Relaxed structures from a DFT study of rock-salt MgO with 4 Be for Mg in 16 formula units; one quasi-random cell, (001) film at +1% biaxial strain

They can include metastable forms, forms that only their symmetry keeps from distorting, and reference structures, such as a clean host or a free molecule. Many lattices were held, and may come from another functional. Learned potentials proposed many of the starting structures, and made any amorphous part.

A crystal, started in the rock salt structure (4 Be, 12 Mg and 16 O atoms), loosely relaxed in PBEsol while clamped as a (001) film:
32
Lattice="4.1954 4.1993 4.0632 4.3288 4.3136 -4.2631 -4.0903 4.2085 -4.1691" pbc="T T T"
Be 0.701 6.969 -6.787
O 2.286 10.471 -6.355
O 0.257 8.355 -6.241
Mg 4.347 8.466 -4.299
Mg 2.148 6.32 -4.187
Mg -1.882 6.371 -4.243
Mg 0.238 8.38 -4.17
O 4.43 10.587 -4.175
O -2.142 4.268 -4.009
O 0.101 6.342 -4.042
O 2.297 8.487 -3.991
Be 2.741 8.947 -2.537
Be -1.798 4.581 -2.417
O 6.318 10.571 -2.281
Mg 2.305 4.123 -2.19
Mg 4.239 6.237 -2.189
O 4.178 8.345 -2.203
Mg 6.332 8.502 -2.169
O 2.177 10.425 -2.205
O -0.24 4.197 -2.086
O 2.187 6.123 -2.125
Mg 0.164 6.379 -2.031
Be 0.54 8.798 -0.519
Mg 4.235 8.47 -0.169
Mg 2.191 6.258 -0.144
O 4.221 6.289 -0.082
Mg 6.366 6.385 -0.132
O 6.227 8.398 -0.139
O 0.021 1.936 -0.041
O 2.092 4.148 -0.032
Mg 4.111 6.325 1.942
O 4.105 4.225 2.199

A crystal, started in the rock salt structure (4 Be, 12 Mg and 16 O atoms), loosely relaxed in PBEsol while clamped as a (001) film:
32
Lattice="4.3128 4.2051 4.0608 4.2114 4.3078 -4.2607 -4.2077 4.2028 -4.1667" pbc="T T T"
Be 0.437 7.991 -7.857
O 2.244 8.49 -4.603
Mg 0.184 8.413 -4.475
O -0.057 6.287 -4.436
Mg 2.263 10.608 -4.397
Mg 2.258 6.352 -4.281
O 2.039 4.32 -4.239
Mg 4.316 8.605 -4.248
O 0.264 8.374 -2.389
O 4.226 4.359 -2.331
Mg 4.363 6.399 -2.293
O 2.34 10.565 -2.257
O -0.047 4.234 -2.185
Mg 2.217 4.242 -2.229
Mg -0.023 6.308 -2.236
O 2.123 6.489 -2.208
O 4.336 8.637 -2.231
O -1.838 2.205 -2.106
Be 3.819 10.089 -1.915
Be -1.563 3.759 -1.79
Be 1.671 7.996 -1.803
O 2.002 8.333 -0.265
O 4.359 6.351 -0.198
Mg 4.334 8.394 -0.18
O 0.086 2.267 -0.058
O 2.212 4.28 -0.137
Mg 2.301 6.263 -0.074
O 0.161 6.42 -0.098
Mg 2.065 2.126 -0.016
O 2.207 2.269 1.977
Mg 2.281 4.286 2.029
Mg 4.515 6.194 1.951

A crystal, started in the rock salt structure (4 Be, 12 Mg and 16 O atoms), relaxed in PBEsol while clamped as a (001) film:
32
Lattice="4.2145 4.2031 4.0662 4.3097 4.3098 -4.2661 -4.1095 4.2048 -4.1721" pbc="T T T"
Be -0.077 8.051 -7.973
O 0.341 8.53 -6.485
O -1.779 6.42 -6.292
Be 1.868 8.055 -6.101
O 2.238 8.51 -4.621
O 0.12 6.336 -4.376
Mg 2.314 10.542 -4.373
Mg 0.206 8.501 -4.281
Mg 0.089 4.238 -4.157
O 2.503 4.337 -4.16
Mg 2.367 6.45 -4.245
Mg 4.408 6.528 -2.251
O 0.312 8.478 -2.269
O 0.282 4.317 -2.168
Mg 0.045 6.328 -2.197
O 2.215 6.576 -2.179
O 4.47 8.692 -2.201
Mg 0.178 2.207 -2.06
O -1.909 2.256 -2.077
Mg 2.263 4.308 -2.096
Be 3.882 10.102 -1.844
Be 1.75 8.106 -1.737
O 2.249 8.449 -0.298
Mg 0.076 4.333 -0.067
O 2.264 4.365 -0.072
O 0.1 6.448 -0.119
O 4.368 6.413 -0.148
Mg 2.058 2.088 0.03
O 0.082 2.324 -0.011
Mg 2.213 6.41 -0.019
O 2.155 2.317 2.02
Mg 2.249 4.339 2.037

A crystal, started in the rock salt structure (4 Be, 12 Mg and 16 O atoms), relaxed in r2SCAN+rVV10 while clamped as a (001) film:
32
Lattice="4.1957 4.1824 4.045 4.295 4.2918 -4.2523 -4.0879 4.1842 -4.1536" pbc="T T T"
Be -0.087 8.004 -7.929
O 0.343 8.494 -6.459
O -1.763 6.398 -6.27
Be 1.861 8.013 -6.069
O 2.234 8.47 -4.6
O 0.125 6.307 -4.357
Mg 2.31 10.491 -4.364
Mg 0.209 8.463 -4.266
Mg 2.365 6.42 -4.23
Mg 0.104 4.219 -4.141
O 2.485 4.316 -4.145
O 0.315 8.437 -2.265
O 0.283 4.297 -2.16
Mg 0.048 6.298 -2.194
O 2.209 6.536 -2.173
Mg 4.394 6.5 -2.249
O 4.458 8.652 -2.201
O -1.897 2.246 -2.069
Mg 0.182 2.199 -2.055
Mg 2.253 4.297 -2.087
Be 3.859 10.042 -1.836
Be 1.739 8.061 -1.73
O 2.258 8.413 -0.314
O 4.354 6.382 -0.153
Mg 0.08 4.314 -0.07
O 2.256 4.345 -0.074
O 0.104 6.42 -0.126
Mg 2.051 2.082 0.027
O 0.084 2.313 -0.014
Mg 2.212 6.384 -0.023
O 2.146 2.306 2.008
Mg 2.241 4.32 2.022
